Relaxed structures: In5As3SO2

In In5As3SO2, a fraction x of the As atoms was replaced by P. Every composition used one cell of 11 atoms with 3 of these sites, and the atoms and the lattice relaxed.

In5As3SO2 (Pmm2), relaxed in N12 (VASP):
{"group": "Pmm2", "cell": {"a": 3.944, "b": 12.485, "c": 5.824}, "sites": [["As", "1c", 0.5, 0, 0.2548], ["As", "2g", 0, 0.185, 0.7621], ["In", "1a", 0, 0, 0.9687], ["In", "2g", 0, 0.3362, 0.0806], ["In", "2h", 0.5, 0.1814, 0.4809], ["O", "2h", 0.5, 0.3019, 0.2317], ["S", "1b", 0, 0.5, 0.8757]]}

In5As3SO2 (Pmm2), relaxed in LDA (CP2K):
{"group": "Pmm2", "cell": {"a": 3.93, "b": 12.419, "c": 5.736}, "sites": [["As", "1c", 0.5, 0, 0.2571], ["As", "2g", 0, 0.1863, 0.7652], ["In", "1a", 0, 0, 0.9677], ["In", "2g", 0, 0.3394, 0.0832], ["In", "2h", 0.5, 0.1828, 0.4816], ["O", "2h", 0.5, 0.3062, 0.2338], ["S", "1b", 0, 0.5, 0.8575]]}

In5As2PSO2 (Pmm2), relaxed in PBEsol (our DFT code):
{"group": "Pmm2", "cell": {"a": 3.928, "b": 12.47, "c": 5.743}, "sites": [["As", "2g", 0, 0.1839, 0.7634], ["In", "1a", 0, 0, 0.9772], ["In", "2g", 0, 0.3371, 0.0837], ["In", "2h", 0.5, 0.1756, 0.4763], ["O", "2h", 0.5, 0.3018, 0.2347], ["P", "1c", 0.5, 0, 0.2515], ["S", "1b", 0, 0.5, 0.8649]]}

In5As2PSO2 (Pmm2), relaxed in N12 (VASP):
{"group": "Pmm2", "cell": {"a": 3.918, "b": 12.436, "c": 5.765}, "sites": [["As", "2g", 0, 0.1825, 0.7619], ["In", "1a", 0, 0, 0.9814], ["In", "2g", 0, 0.3353, 0.0802], ["In", "2h", 0.5, 0.1743, 0.4771], ["O", "2h", 0.5, 0.2986, 0.2319], ["P", "1c", 0.5, 0, 0.2518], ["S", "1b", 0, 0.5, 0.8745]]}

In5As2PSO2 (Pmm2), relaxed in r2SCAN+rVV10 (our DFT code):
{"group": "Pmm2", "cell": {"a": 3.932, "b": 12.453, "c": 5.692}, "sites": [["As", "2g", 0, 0.1849, 0.7645], ["In", "1a", 0, 0, 0.9764], ["In", "2g", 0, 0.3388, 0.085], ["In", "2h", 0.5, 0.1769, 0.4768], ["O", "2h", 0.5, 0.3042, 0.2356], ["P", "1c", 0.5, 0, 0.2529], ["S", "1b", 0, 0.5, 0.8568]]}

In5As2PSO2 (Pmm2), relaxed in LDA (CP2K):
{"group": "Pmm2", "cell": {"a": 3.906, "b": 12.378, "c": 5.691}, "sites": [["As", "2g", 0, 0.1842, 0.7647], ["In", "1a", 0, 0, 0.9783], ["In", "2g", 0, 0.3384, 0.0833], ["In", "2h", 0.5, 0.1758, 0.478], ["O", "2h", 0.5, 0.3025, 0.2342], ["P", "1c", 0.5, 0, 0.2529], ["S", "1b", 0, 0.5, 0.858]]}

In5AsP2SO2 (Pmm2), relaxed in PBEsol (our DFT code):
{"group": "Pmm2", "cell": {"a": 3.897, "b": 12.274, "c": 5.696}, "sites": [["As", "1c", 0.5, 0, 0.2613], ["In", "1a", 0, 0, 0.9641], ["In", "2g", 0, 0.3368, 0.0746], ["In", "2h", 0.5, 0.1845, 0.4925], ["O", "2h", 0.5, 0.3069, 0.2368], ["P", "2g", 0, 0.1842, 0.7654], ["S", "1b", 0, 0.5, 0.8459]]}

In5AsP2SO2 (Pmm2), relaxed in r2SCAN+rVV10 (our DFT code):
{"group": "Pmm2", "cell": {"a": 3.905, "b": 12.264, "c": 5.641}, "sites": [["As", "1c", 0.5, 0, 0.2631], ["In", "1a", 0, 0, 0.9647], ["In", "2g", 0, 0.3388, 0.0759], ["In", "2h", 0.5, 0.1858, 0.4927], ["O", "2h", 0.5, 0.3094, 0.2373], ["P", "2g", 0, 0.1851, 0.7668], ["S", "1b", 0, 0.5, 0.8369]]}

In5P3SO2 (Pmm2), relaxed in PBEsol (our DFT code):
{"group": "Pmm2", "cell": {"a": 3.877, "b": 12.242, "c": 5.64}, "sites": [["In", "1a", 0, 0, 0.9761], ["In", "2g", 0, 0.3361, 0.0741], ["In", "2h", 0.5, 0.1779, 0.4888], ["O", "2h", 0.5, 0.3039, 0.2373], ["P", "1c", 0.5, 0, 0.258], ["P", "2g", 0, 0.1819, 0.7654], ["S", "1b", 0, 0.5, 0.8446]]}

In5P3SO2 (Pmm2), relaxed in r2SCAN+rVV10 (our DFT code):
{"group": "Pmm2", "cell": {"a": 3.892, "b": 12.239, "c": 5.578}, "sites": [["In", "1a", 0, 0, 0.9768], ["In", "2g", 0, 0.3378, 0.0752], ["In", "2h", 0.5, 0.1791, 0.4896], ["O", "2h", 0.5, 0.3061, 0.2375], ["P", "1c", 0.5, 0, 0.2594], ["P", "2g", 0, 0.1828, 0.7663], ["S", "1b", 0, 0.5, 0.8365]]}

In5P3SO2 (Pmm2), relaxed in LDA (CP2K):
{"group": "Pmm2", "cell": {"a": 3.855, "b": 12.146, "c": 5.581}, "sites": [["In", "1a", 0, 0, 0.9773], ["In", "2g", 0, 0.338, 0.0737], ["In", "2h", 0.5, 0.1786, 0.4903], ["O", "2h", 0.5, 0.3056, 0.2376], ["P", "1c", 0.5, 0, 0.2599], ["P", "2g", 0, 0.1824, 0.7672], ["S", "1b", 0, 0.5, 0.835]]}
